Relaxed surfaces of YZn (Pm-3m)

Miller indices refer to the conventional cell with roughly a = 3.6 Å. A slab's termination, or an adsorbate's site, needn't be the most stable one. Unless it was free, the lattice is the bulk crystal's, which may come from another functional.

A (100) slab (4 Y and 4 Zn atoms), relaxed in r2SCAN with the first 4 atoms held:
8
Lattice="3.5662 0 0 0 3.5662 0 0 0 27.7816" pbc="T T F"
Y 0 0 11.216
Zn 1.783 1.783 12.999
Y 0 0 14.782
Zn 1.783 1.783 16.565
Y 0 0 7.766
Zn 1.783 1.783 9.381
Y 0 0 18.394
Zn 1.783 1.783 20.072

A (110) slab (6 Y and 6 Zn atoms), relaxed in r2SCAN:
12
Lattice="3.5662 0 0 0 5.0433 0 0 0 27.9083" pbc="T T F"
Y 0 0 7.679
Zn 1.783 2.522 7.775
Zn 1.783 0 10.125
Y 0 2.522 10.217
Y 0 0 12.667
Zn 1.783 2.522 12.708
Zn 1.783 0 15.201
Y 0 2.522 15.241
Y 0 0 17.692
Zn 1.783 2.522 17.783
Zn 1.783 0 20.133
Y 0 2.522 20.229

A (211) slab (11 Y and 11 Zn atoms), relaxed in r2SCAN:
22
Lattice="5.0433 0 0 0 6.1768 0 0 0 29.8588" pbc="T T F"
Y 0 0.091 7.766
Zn 0 3.097 7.908
Zn 2.522 1.104 8.999
Y 2.522 4.115 9.097
Y 0 2.014 10.625
Zn 0 5.089 10.551
Zn 2.522 3.113 12.002
Y 2.522 6.174 12.018
Zn 0 1.029 13.513
Y 0 4.131 13.469
Y 2.522 2.059 14.929
Zn 2.522 5.147 14.929
Zn 0 3.089 16.345
Y 0 6.164 16.389
Y 2.522 4.12 17.841
Zn 2.522 1.005 17.856
Y 0 2.104 19.233
Zn 0 5.206 19.308
Y 2.522 0.003 20.762
Zn 2.522 3.014 20.86
Zn 0 1.02 21.951
Y 0 4.027 22.093

A (320) slab (15 Y and 15 Zn atoms), relaxed in r2SCAN with the first 12 atoms held:
30
Lattice="3.5662 0 0 0 12.858 0 0 0 29.6416" pbc="T T F"
Y 0 8.902 12.101
Zn 1.783 11.374 12.595
Y 0 0.989 13.09
Zn 1.783 3.462 13.584
Y 0 5.934 14.079
Zn 1.783 8.407 14.574
Y 0 10.88 15.068
Zn 1.783 0.495 15.563
Y 0 2.967 16.057
Zn 1.783 5.44 16.552
Y 0 7.913 17.046
Zn 1.783 10.385 17.541
Zn 1.783 12.342 7.789
Y 0 1.986 8.25
Zn 1.783 4.447 8.781
Y 0 6.929 9.164
Zn 1.783 9.451 9.641
Y 0 11.857 10.1
Zn 1.783 1.505 10.622
Y 0 3.959 11.172
Zn 1.783 6.413 11.588
Y 0 0.01 17.989
Zn 1.783 2.436 18.606
Y 0 4.935 18.902
Zn 1.783 7.453 19.591
Y 0 9.909 20.006
Zn 1.783 12.409 20.352
Y 0 1.93 21.01
Zn 1.783 4.344 21.275
Y 0 6.635 21.834

A (210) slab (20 Y and 20 Zn atoms), relaxed in r2SCAN:
40
Lattice="3.5662 0 0 0 15.9484 0 0 0 31.2484" pbc="T T F"
Zn 1.783 14.933 7.874
Y 0 1.496 8.58
Y 0 9.827 8.569
Zn 1.783 12.132 9.262
Zn 1.783 3.837 9.4
Y 0 6.306 9.934
Y 0 14.37 10.127
Zn 1.783 8.681 10.687
Zn 1.783 0.824 10.893
Y 0 3.164 11.719
Y 0 11.153 11.674
Zn 1.783 5.612 12.302
Zn 1.783 13.53 12.514
Y 0 7.982 13.138
Y 0 15.946 13.312
Zn 1.783 10.359 14.007
Zn 1.783 2.394 14.117
Y 0 4.817 14.762
Y 0 12.757 14.857
Zn 1.783 7.207 15.55
Zn 1.783 15.12 15.699
Y 0 9.571 16.392
Y 0 1.563 16.486
Zn 1.783 3.985 17.132
Zn 1.783 11.969 17.242
Y 0 6.381 17.936
Y 0 14.345 18.11
Zn 1.783 8.798 18.735
Zn 1.783 0.768 18.946
Y 0 3.215 19.529
Y 0 11.175 19.574
Zn 1.783 5.555 20.356
Zn 1.783 13.646 20.562
Y 0 7.958 21.122
Y 0 0.073 21.314
Zn 1.783 2.542 21.848
Zn 1.783 10.195 21.987
Y 0 4.884 22.668
Y 0 12.5 22.679
Zn 1.783 7.394 23.374

A (210) slab (10 Y and 10 Zn atoms), relaxed in r2SCAN with the first 8 atoms held:
20
Lattice="3.5662 0 0 0 7.9742 0 0 0 30.4509" pbc="T T F"
Zn 1.783 5.582 12.435
Y 0 0 13.232
Zn 1.783 2.392 14.029
Y 0 4.785 14.827
Zn 1.783 7.177 15.624
Y 0 1.595 16.422
Zn 1.783 3.987 17.219
Y 0 6.379 18.016
Zn 1.783 7.151 7.765
Y 0 1.579 8.55
Zn 1.783 4.013 9.289
Y 0 6.353 10.012
Zn 1.783 0.772 10.847
Y 0 3.191 11.654
Zn 1.783 0.775 18.879
Y 0 3.201 19.5
Zn 1.783 5.584 20.488
Y 0 7.957 21.24
Zn 1.783 2.373 21.778
Y 0 4.541 22.639
